Relaxed structures from a DFT study of N on P's site in InP (F-43m)

They can include metastable forms and reference structures, such as a clean host or a free molecule. Learned potentials proposed many of the starting structures, and made any amorphous part.

A periodic cell (In128NP127), relaxed in HSE06:
256
Lattice="-11.8042 11.8042 11.8042 11.8042 -11.8042 11.8042 11.8042 11.8042 -11.8042" pbc="T T T"
In 11.805 11.787 -11.787
P 13.274 10.301 -10.3
P 10.326 13.276 -10.326
In 11.812 8.806 -8.805
In 8.859 11.794 -8.846
P 7.389 7.368 -7.368
P 10.338 10.317 -7.368
P 7.38 13.276 -7.379
P 13.278 7.309 -7.308
In 5.903 5.897 -5.896
In 17.695 5.905 -5.905
In 8.9 8.806 -5.893
In 14.758 8.843 -5.905
In 5.918 11.787 -5.901
In 11.984 5.722 -5.722
P 7.386 4.427 -4.426
N 13.279 4.427 -4.426
P 19.173 4.427 -4.426
P 10.397 7.309 -4.427
P 16.161 7.309 -4.426
P 4.426 7.378 -4.426
P 7.405 10.301 -4.431
P 13.279 10.32 -4.426
P 4.436 13.27 -4.429
In 11.984 3.131 -3.13
In 14.575 5.723 -3.131
In 5.903 2.956 -2.956
In 5.905 8.853 -2.95
In 2.952 11.804 -2.951
In 8.852 11.801 -2.95
In 5.902 14.754 -2.951
In 2.955 17.711 -2.952
In 17.695 2.948 -2.948
In 2.949 5.906 -2.946
In 8.863 5.905 -2.948
In 11.8 8.842 -2.947
P 1.472 1.466 -1.465
P 7.389 1.485 -1.485
P 13.279 1.545 -1.544
P 19.178 1.477 -1.476
P 4.426 4.427 -1.475
P 10.397 4.426 -1.544
P 16.161 4.427 -1.544
P 13.28 7.309 -1.544
P 1.478 7.388 -1.465
P 7.381 7.377 -1.476
P 4.428 10.331 -1.472
P 10.329 10.325 -1.476
P 1.474 13.279 -1.475
P 7.374 13.278 -1.471
P 4.427 16.231 -1.475
P 1.476 19.182 -1.475
In 5.912 0.006 -0.006
In 11.812 0.048 -0.047
In 17.708 -0.002 0.002
In 2.951 2.949 0
In 14.758 2.948 -0.01
In 8.9 2.96 -0.047
In 20.654 2.951 0.001
In -0.001 5.904 0
In 5.905 5.903 0
In 11.801 5.906 -0.01
In 17.658 5.894 -0.047
In 14.746 8.806 -0.047
In 2.949 8.87 0.017
In 8.851 8.855 0.002
In -0.001 11.804 0.003
In 5.895 11.811 0.01
In 11.803 11.801 0.001
In 2.945 14.761 0.002
In 8.836 14.756 0.017
In 0.005 17.701 0.002
P 13.274 -1.447 1.448
P 7.405 4.422 1.448
P 19.153 4.431 1.448
P 13.284 10.301 1.448
P 7.38 -1.472 1.473
P 19.184 -1.479 1.479
P 4.43 1.474 1.473
P 10.338 1.485 1.464
P 16.229 1.477 1.472
P 1.475 4.427 1.476
P 13.279 4.427 1.467
P 4.428 7.381 1.478
P 10.329 7.377 1.472
P 16.221 7.368 1.464
P 7.374 10.332 1.479
P 1.48 10.357 1.504
P -1.475 13.281 1.479
P 4.416 13.289 1.487
P 10.324 13.278 1.479
P 1.475 16.231 1.484
P 7.349 16.226 1.504
P -1.466 19.172 1.487
In 5.904 -2.949 2.949
In 11.805 -2.934 2.935
In 8.859 0.006 2.941
In 14.755 0 2.948
In 5.918 2.952 2.935
In 11.809 2.957 2.95
In 17.706 2.951 2.948
In 8.852 5.903 2.948
In 14.749 5.897 2.95
In 11.803 8.853 2.948
In 17.716 -2.957 2.958
In 2.951 -0.003 2.951
In -0.002 2.951 2.951
In 2.952 5.902 2.951
In -0.001 8.856 2.951
In 5.895 8.863 2.958
In 8.843 11.811 2.958
In 2.942 11.852 2.999
In -0.004 14.752 2.962
In 5.854 14.764 2.999
In -2.904 17.698 2.999
In 2.954 17.71 2.962
P 7.373 -4.427 4.428
P 13.276 -4.417 4.417
P 4.425 -1.479 4.428
P 10.326 -1.473 4.423
P 16.234 -1.478 4.425
P 1.476 1.476 4.426
P 7.38 1.474 4.423
P 13.28 1.475 4.427
P -1.486 4.429 4.417
P 4.436 4.424 4.417
P 10.328 4.427 4.427
P 16.231 4.426 4.427
P 1.474 7.377 4.426
P 7.374 7.381 4.425
P 13.279 7.378 4.427
P -1.475 10.332 4.428
P 4.416 10.34 4.437
P 10.324 10.331 4.425
P -4.424 13.281 4.428
P 7.366 13.289 4.437
P 1.475 13.349 4.496
P -1.407 16.231 4.496
P 4.357 16.23 4.496
In 11.805 -5.898 5.898
In 8.85 -2.951 5.902
In 14.755 -2.951 5.901
In 0.005 -0.002 5.908
In 5.902 -0.003 5.902
In 11.802 0 5.902
In 8.852 2.949 5.902
In 14.759 2.947 5.904
In -2.952 2.951 5.901
In 2.955 2.953 5.898
In -5.902 5.904 5.903
In -0.005 5.901 5.898
In 5.902 5.902 5.901
In 11.799 5.906 5.904
In -2.952 8.856 5.902
In 2.945 8.855 5.908
In 8.836 8.87 5.904
In -5.9 11.804 5.902
In -0.004 11.815 5.899
In 5.854 11.852 5.911
In -2.941 14.752 5.899
In 2.771 14.935 6.082
P 13.279 -7.378 7.378
P 10.328 -4.426 7.377
P 7.349 -1.503 7.383
P 13.279 -1.476 7.378
P -1.477 1.476 7.379
P 4.427 1.476 7.377
P 10.318 1.466 7.381
P -4.427 4.427 7.378
P 1.475 4.427 7.378
P 7.377 4.427 7.378
P 13.279 4.427 7.378
P -7.368 7.388 7.381
P -1.477 7.377 7.377
P 4.427 7.377 7.378
P 10.318 7.388 7.375
P 1.475 10.337 7.378
P -4.399 10.357 7.383
P 7.349 10.357 7.373
P -7.378 13.279 7.377
P -1.407 13.349 7.379
P 4.357 13.349 7.377
In 8.851 -5.907 8.848
In 5.854 -2.999 8.845
In 2.945 -0.002 8.848
In 0.005 8.855 8.848
In -2.904 11.852 8.845
In 11.805 -8.857 8.858
In 11.804 -2.951 8.855
In 8.836 -0.017 8.852
In 11.799 2.947 8.852
In -0.005 2.953 8.858
In 5.902 2.951 8.855
In -2.952 5.902 8.855
In 2.955 5.901 8.858
In 8.852 5.904 8.853
In -5.886 8.87 8.852
In 5.902 8.856 8.854
In 11.802 8.853 8.854
In -8.854 11.804 8.855
In 2.953 11.815 8.857
In 8.85 11.804 8.854
P 10.328 -7.378 10.33
P 7.366 -4.436 10.319
P 4.416 -1.487 10.319
P 10.325 -1.478 10.331
P 1.474 1.476 10.33
P 7.374 1.472 10.331
P -1.486 4.424 10.339
P 4.436 4.43 10.339
P 10.328 4.426 10.329
P -4.424 7.381 10.331
P 1.475 7.377 10.33
P 7.38 7.38 10.333
P -7.374 10.331 10.331
P -1.466 10.34 10.319
P 4.425 10.332 10.328
P 10.326 10.326 10.333
In 8.843 -2.957 11.798
In 5.895 -0.01 11.798
In 2.952 2.951 11.805
In 8.852 2.951 11.807
In -5.902 5.903 11.807
In -0.002 5.902 11.805
In 5.918 5.901 11.821
In 8.859 8.847 11.815
In -8.853 8.853 11.808
In -2.945 8.863 11.798
In 2.951 8.856 11.805
P 10.325 -4.424 13.277
P 7.374 -1.479 13.277
P 4.428 1.472 13.277
P 1.475 4.427 13.28
P 7.405 4.432 13.308
P -7.379 7.377 13.284
P -1.478 7.381 13.277
P 4.43 7.38 13.283
In 8.836 -5.903 14.739
In 5.895 -2.957 14.746
In 2.949 -0.017 14.739
In 8.851 -0.002 14.754
In -0.001 2.949 14.755
In 5.905 2.951 14.755
In -2.955 5.903 14.755
In 2.95 5.904 14.755
P 7.374 -4.425 16.227
P 4.428 -1.478 16.227
P 1.478 1.466 16.221
P -1.476 4.427 16.231
P 4.426 4.426 16.231
In 2.952 -2.951 17.707
In -0.001 0 17.705
In 2.949 2.947 17.702
In -2.953 2.957 17.712
P 1.475 -1.475 19.182
P -1.476 1.475 19.183

A periodic cell (In128NP127), relaxed in DD-r2SCAN (10.3% exact exchange):
256
Lattice="-11.784 11.784 11.784 11.784 -11.784 11.784 11.784 11.784 -11.784" pbc="T T T"
In 11.784 11.767 -11.766
P 13.251 10.283 -10.282
P 10.308 13.253 -10.308
In 11.792 8.79 -8.79
In 8.844 11.774 -8.831
P 7.376 7.355 -7.355
P 10.32 10.3 -7.355
P 7.367 13.253 -7.367
P 13.256 7.296 -7.296
In 5.893 5.887 -5.886
In 17.665 5.895 -5.895
In 8.886 8.79 -5.883
In 14.733 8.828 -5.895
In 5.909 11.767 -5.891
In 11.963 5.713 -5.712
P 7.373 4.419 -4.419
N 13.256 4.419 -4.419
P 19.14 4.419 -4.419
P 10.379 7.296 -4.419
P 16.133 7.296 -4.418
P 4.418 7.366 -4.418
P 7.393 10.283 -4.424
P 13.256 10.303 -4.419
P 4.429 13.247 -4.422
In 11.963 3.125 -3.125
In 14.55 5.713 -3.125
In 5.893 2.951 -2.951
In 17.665 2.943 -2.942
In 2.944 5.896 -2.941
In 8.847 5.895 -2.942
In 5.894 8.838 -2.945
In 11.78 8.828 -2.942
In 2.947 11.784 -2.946
In 8.837 11.781 -2.945
In 5.892 14.728 -2.946
In 2.95 17.68 -2.948
P 1.469 1.463 -1.463
P 7.376 1.483 -1.482
P 13.256 1.542 -1.542
P 19.145 1.474 -1.474
P 4.418 4.42 -1.472
P 10.379 4.418 -1.542
P 16.133 4.42 -1.542
P 13.257 7.296 -1.542
P 1.475 7.375 -1.463
P 7.368 7.364 -1.474
P 4.42 10.314 -1.469
P 10.311 10.308 -1.474
P 1.472 13.256 -1.473
P 7.362 13.255 -1.469
P 4.419 16.204 -1.473
P 1.473 19.15 -1.473
In 5.901 0.006 -0.006
In 11.792 0.048 -0.048
In 17.678 -0.002 0.002
In 2.945 2.944 0
In 14.733 2.943 -0.01
In 20.619 2.946 0.001
In 8.885 2.955 -0.048
In 0 5.894 0
In 5.894 5.892 0.001
In 11.78 5.895 -0.01
In 17.627 5.883 -0.048
In 8.835 8.84 0.002
In 14.721 8.79 -0.048
In 2.944 8.855 0.017
In -0.001 11.784 0.003
In 5.885 11.79 0.01
In 11.783 11.781 0.001
In 2.94 14.735 0.002
In 8.82 14.731 0.018
In 0.005 17.671 0.002
P 13.251 -1.445 1.445
P 7.393 4.414 1.445
P 19.12 4.424 1.445
P 13.261 10.283 1.445
P 7.368 -1.47 1.47
P 19.152 -1.476 1.477
P 4.422 1.471 1.47
P 10.32 1.483 1.462
P 16.202 1.474 1.47
P 1.472 4.419 1.473
P 13.256 4.419 1.465
P 4.42 7.369 1.476
P 10.311 7.364 1.47
P 16.193 7.355 1.462
P 1.477 10.339 1.502
P 7.361 10.314 1.477
P -1.473 13.258 1.476
P 4.409 13.267 1.485
P 10.307 13.255 1.476
P 1.472 16.203 1.481
P 7.336 16.198 1.502
P -1.464 19.139 1.485
In 5.894 -2.944 2.944
In 11.784 -2.929 2.929
In 2.946 -0.003 2.946
In 8.844 0.006 2.936
In 14.73 0 2.944
In -0.002 2.946 2.946
In 5.909 2.947 2.929
In 17.676 2.946 2.943
In 11.789 2.951 2.945
In 2.947 5.892 2.946
In 8.837 5.892 2.943
In 14.724 5.887 2.945
In -0.001 8.841 2.946
In 11.783 8.838 2.943
In 17.685 -2.952 2.953
In 5.885 8.848 2.953
In 2.937 11.832 2.994
In 8.827 11.79 2.953
In -0.004 14.727 2.956
In 5.843 14.738 2.994
In -2.898 17.667 2.994
In 2.949 17.679 2.956
P 7.361 -4.42 4.42
P 13.253 -4.409 4.409
P 4.418 -1.476 4.42
P 10.308 -1.47 4.416
P 16.206 -1.476 4.417
P 1.473 1.474 4.419
P 7.367 1.471 4.416
P 13.257 1.472 4.42
P -1.484 4.422 4.409
P 4.429 4.416 4.409
P 10.31 4.42 4.42
P 16.203 4.418 4.42
P 1.472 7.364 4.419
P 7.362 7.369 4.417
P 13.256 7.366 4.42
P -1.473 10.314 4.42
P 4.409 10.322 4.429
P 10.307 10.314 4.417
P -4.416 13.258 4.42
P 7.353 13.267 4.429
P 1.473 13.326 4.488
P -1.404 16.204 4.488
P 4.349 16.202 4.488
In 11.785 -5.888 5.888
In 8.835 -2.946 5.892
In 14.729 -2.946 5.89
In 0.005 -0.001 5.898
In 5.892 -0.003 5.892
In 11.782 0 5.892
In -2.947 2.946 5.89
In 2.95 2.948 5.888
In 8.837 2.944 5.892
In 14.734 2.942 5.894
In -5.892 5.894 5.892
In -0.005 5.89 5.888
In 5.892 5.892 5.89
In 11.779 5.896 5.894
In -2.947 8.841 5.892
In 2.94 8.839 5.898
In 8.82 8.855 5.893
In -5.89 11.784 5.892
In -0.004 11.794 5.889
In 5.843 11.832 5.901
In -2.937 14.727 5.889
In 2.766 14.909 6.072
P 13.256 -7.365 7.365
P 10.311 -4.418 7.365
P 7.336 -1.501 7.37
P 13.256 -1.473 7.365
P -1.474 1.474 7.366
P 4.419 1.474 7.365
P 10.3 1.463 7.368
P -4.42 4.419 7.365
P 1.472 4.419 7.365
P 7.364 4.419 7.365
P 13.256 4.419 7.365
P -7.355 7.375 7.368
P -1.474 7.364 7.365
P 4.419 7.365 7.366
P 10.3 7.375 7.362
P -4.391 10.339 7.37
P 1.472 10.319 7.365
P 7.336 10.339 7.36
P -7.366 13.256 7.365
P -1.405 13.326 7.366
P 4.349 13.326 7.365
In 11.785 -8.842 8.843
In 8.836 -5.897 8.833
In 5.843 -2.994 8.83
In 11.783 -2.946 8.84
In 2.94 -0.001 8.833
In 8.82 -0.017 8.837
In -0.005 2.948 8.843
In 5.892 2.946 8.84
In 11.779 2.942 8.836
In -2.947 5.892 8.84
In 2.95 5.89 8.843
In 8.837 5.894 8.838
In 0.005 8.839 8.833
In 5.892 8.841 8.839
In 11.782 8.838 8.838
In -5.875 8.855 8.837
In -8.839 11.784 8.84
In -2.898 11.832 8.83
In 2.949 11.794 8.842
In 8.835 11.784 8.839
P 10.311 -7.366 10.312
P 7.353 -4.429 10.302
P 4.409 -1.484 10.302
P 10.307 -1.476 10.313
P 1.472 1.474 10.312
P 7.362 1.469 10.313
P -1.484 4.416 10.321
P 4.429 4.422 10.322
P 10.31 4.418 10.311
P -4.417 7.369 10.313
P 1.473 7.365 10.312
P 7.367 7.367 10.315
P -7.362 10.314 10.313
P -1.464 10.322 10.302
P 4.418 10.314 10.31
P 10.308 10.308 10.315
In 8.827 -2.952 11.778
In 5.885 -0.01 11.778
In 2.947 2.946 11.784
In 8.837 2.946 11.787
In -5.892 5.892 11.787
In -0.002 5.892 11.784
In 5.909 5.891 11.802
In -8.838 8.838 11.787
In -2.94 8.848 11.778
In 2.946 8.841 11.785
In 8.844 8.832 11.794
P 10.307 -4.417 13.254
P 7.361 -1.476 13.254
P 4.42 1.469 13.254
P 1.472 4.419 13.257
P 7.393 4.424 13.286
P -7.366 7.364 13.26
P -1.476 7.369 13.254
P 4.422 7.367 13.26
In 8.82 -5.893 14.713
In 5.885 -2.952 14.72
In 2.944 -0.017 14.713
In 8.835 -0.002 14.728
In -0.001 2.944 14.73
In 5.894 2.946 14.73
In -2.949 5.892 14.73
In 2.945 5.894 14.73
P 7.362 -4.417 16.199
P 4.42 -1.476 16.2
P 1.475 1.463 16.193
P -1.473 4.42 16.203
P 4.418 4.418 16.203
In 2.947 -2.946 17.676
In 0 0 17.674
In 2.944 2.942 17.672
In -2.948 2.951 17.682
P 1.472 -1.473 19.149
P -1.473 1.472 19.15

A periodic cell (In128NP127), relaxed in r2SCAN:
256
Lattice="-11.8135 11.8135 11.8135 11.8135 -11.8135 11.8135 11.8135 11.8135 -11.8135" pbc="T T T"
In 11.814 11.796 -11.796
P 13.285 10.309 -10.308
P 10.334 13.287 -10.334
In 8.866 11.804 -8.853
In 11.821 8.812 -8.812
P 7.394 7.374 -7.374
P 10.346 10.326 -7.374
P 7.386 13.287 -7.385
P 13.289 7.315 -7.314
In 5.908 5.901 -5.901
In 17.709 5.91 -5.91
In 8.908 8.812 -5.898
In 14.769 8.85 -5.91
In 5.923 11.796 -5.905
In 11.992 5.727 -5.727
P 7.391 4.43 -4.43
N 13.29 4.43 -4.43
P 19.188 4.43 -4.43
P 10.405 7.315 -4.431
P 16.174 7.315 -4.429
P 4.429 7.384 -4.429
P 7.411 10.309 -4.435
P 13.289 10.329 -4.43
P 4.44 13.28 -4.433
In 11.992 3.133 -3.133
In 14.587 5.727 -3.133
In 5.908 2.959 -2.959
In 8.87 5.91 -2.95
In 5.909 8.86 -2.953
In 2.955 11.813 -2.953
In 8.859 11.811 -2.953
In 5.906 14.765 -2.953
In 2.957 17.724 -2.955
In 17.709 2.95 -2.95
In 2.951 5.911 -2.949
In 11.809 8.85 -2.95
P 1.473 1.467 -1.466
P 7.394 1.486 -1.486
P 13.289 1.545 -1.545
P 19.193 1.477 -1.477
P 4.429 4.431 -1.476
P 10.405 4.429 -1.545
P 16.174 4.431 -1.545
P 13.29 7.315 -1.545
P 1.479 7.394 -1.466
P 7.386 7.383 -1.477
P 4.432 10.339 -1.473
P 10.337 10.334 -1.477
P 1.476 13.289 -1.477
P 7.38 13.288 -1.473
P 4.43 16.244 -1.477
P 1.477 19.197 -1.477
In 5.916 0.006 -0.006
In 11.821 0.048 -0.048
In 17.722 -0.002 0.002
In 2.953 2.952 0
In 8.908 2.962 -0.048
In 14.77 2.95 -0.01
In 20.67 2.953 0
In -0.001 5.909 0
In 5.909 5.907 0.001
In 11.81 5.91 -0.01
In 17.672 5.898 -0.048
In 14.758 8.812 -0.048
In 2.952 8.877 0.017
In 8.858 8.862 0.002
In -0.001 11.813 0.003
In 5.9 11.82 0.01
In 11.812 11.811 0
In 2.947 14.772 0.002
In 8.842 14.768 0.017
In 0.005 17.715 0.002
P 13.285 -1.448 1.449
P 7.411 4.425 1.449
P 19.168 4.435 1.448
P 13.295 10.309 1.449
P 7.386 -1.473 1.474
P 19.2 -1.48 1.48
P 4.433 1.475 1.474
P 10.346 1.486 1.466
P 16.242 1.478 1.474
P 1.476 4.43 1.477
P 13.289 4.43 1.468
P 4.432 7.387 1.48
P 10.337 7.383 1.474
P 16.233 7.374 1.466
P 7.38 10.34 1.48
P 1.481 10.365 1.505
P -1.476 13.291 1.48
P 4.42 13.3 1.488
P 10.333 13.288 1.48
P 1.476 16.243 1.485
P 7.355 16.238 1.505
P -1.468 19.187 1.488
In 11.814 -2.936 2.936
In 8.866 0.006 2.944
In 5.923 2.955 2.937
In 5.908 -2.951 2.952
In 17.73 -2.96 2.96
In 2.953 -0.003 2.953
In 14.767 0 2.951
In -0.002 2.954 2.953
In 11.818 2.959 2.952
In 17.72 2.953 2.951
In 2.955 5.907 2.953
In 8.859 5.907 2.951
In 14.761 5.901 2.952
In -0.001 8.863 2.953
In 5.9 8.87 2.96
In 11.813 8.86 2.951
In 8.85 11.82 2.96
In 2.944 11.861 3.002
In -0.004 14.763 2.964
In 5.858 14.775 3.002
In -2.906 17.712 3.002
In 2.956 17.723 2.964
P 7.38 -4.431 4.431
P 13.287 -4.42 4.42
P 4.429 -1.48 4.431
P 10.334 -1.474 4.427
P 16.247 -1.479 4.428
P 1.477 1.477 4.43
P 7.386 1.475 4.427
P 13.29 1.476 4.431
P -1.488 4.433 4.42
P 4.44 4.427 4.42
P 10.336 4.43 4.431
P 16.243 4.429 4.431
P 1.476 7.383 4.43
P 7.38 7.387 4.428
P 13.289 7.384 4.431
P -1.477 10.34 4.431
P 4.42 10.348 4.44
P 10.333 10.34 4.428
P -4.427 13.291 4.431
P 7.372 13.3 4.44
P 1.477 13.359 4.499
P -1.408 16.244 4.499
P 4.361 16.243 4.499
In 11.815 -5.902 5.903
In 8.857 -2.953 5.907
In 14.766 -2.953 5.905
In 0.005 -0.001 5.912
In 5.906 -0.003 5.907
In 11.811 0 5.907
In 14.77 2.949 5.909
In -2.954 2.954 5.905
In 2.957 2.955 5.903
In 8.859 2.952 5.907
In -5.907 5.909 5.907
In -0.005 5.905 5.903
In 5.907 5.907 5.905
In 11.809 5.911 5.909
In -2.955 8.863 5.906
In 2.947 8.862 5.912
In 8.843 8.877 5.908
In -5.905 11.813 5.907
In -0.004 11.823 5.904
In 5.858 11.861 5.916
In -2.944 14.763 5.904
In 2.773 14.946 6.086
P 13.29 -7.383 7.384
P 10.337 -4.43 7.383
P 7.355 -1.505 7.389
P 13.29 -1.477 7.384
P -1.478 1.477 7.384
P 4.43 1.477 7.383
P 10.326 1.466 7.387
P -4.431 4.43 7.384
P 1.476 4.43 7.384
P 7.383 4.43 7.384
P 13.29 4.43 7.384
P -7.374 7.394 7.387
P -1.478 7.383 7.383
P 4.43 7.383 7.384
P 10.326 7.393 7.381
P 1.476 10.345 7.384
P -4.403 10.365 7.389
P 7.355 10.365 7.379
P -7.384 13.29 7.383
P -1.409 13.359 7.384
P 4.361 13.359 7.383
In 11.815 -8.864 8.865
In 8.858 -5.912 8.855
In 5.858 -3.001 8.852
In 11.813 -2.953 8.862
In 2.947 -0.001 8.855
In 8.842 -0.017 8.859
In 11.809 2.949 8.859
In -0.005 2.955 8.865
In 5.906 2.953 8.862
In -2.954 5.907 8.862
In 2.957 5.905 8.865
In 8.859 5.908 8.86
In -5.89 8.877 8.859
In 0.005 8.861 8.855
In 5.907 8.863 8.861
In 11.811 8.86 8.86
In -8.861 11.813 8.862
In 2.956 11.823 8.864
In 8.857 11.813 8.861
In -2.906 11.861 8.852
P 10.337 -7.384 10.338
P 7.372 -4.44 10.327
P 4.42 -1.488 10.327
P 10.333 -1.48 10.339
P 1.476 1.477 10.338
P 7.38 1.473 10.339
P -1.487 4.427 10.347
P 4.44 4.433 10.347
P 10.336 4.429 10.337
P -4.428 7.387 10.339
P 1.477 7.383 10.338
P 7.386 7.385 10.341
P -7.38 10.34 10.339
P -1.468 10.348 10.327
P 4.429 10.34 10.336
P 10.334 10.334 10.341
In 8.849 -2.96 11.807
In 5.9 -0.01 11.807
In 2.954 2.954 11.814
In 8.859 2.953 11.817
In -5.907 5.907 11.817
In -0.002 5.907 11.814
In 5.923 5.906 11.831
In -8.86 8.86 11.817
In -2.948 8.87 11.807
In 2.953 8.863 11.814
In 8.866 8.854 11.824
P 10.333 -4.428 13.288
P 7.379 -1.48 13.287
P 4.431 1.473 13.288
P 1.476 4.43 13.29
P 7.411 4.435 13.319
P -7.385 7.383 13.294
P -1.479 7.387 13.288
P 4.433 7.385 13.293
In 8.842 -5.908 14.75
In 2.952 -0.017 14.75
In 5.899 -2.96 14.757
In 8.857 -0.002 14.765
In -0.001 2.952 14.767
In 5.909 2.953 14.767
In -2.957 5.907 14.767
In 2.953 5.908 14.767
P 7.38 -4.428 16.24
P 4.431 -1.479 16.24
P 1.479 1.467 16.234
P -1.477 4.431 16.243
P 4.429 4.43 16.243
In 2.954 -2.953 17.72
In 0 0 17.719
In 2.951 2.949 17.716
In -2.955 2.959 17.726
P 1.476 -1.477 19.197
P -1.477 1.476 19.198
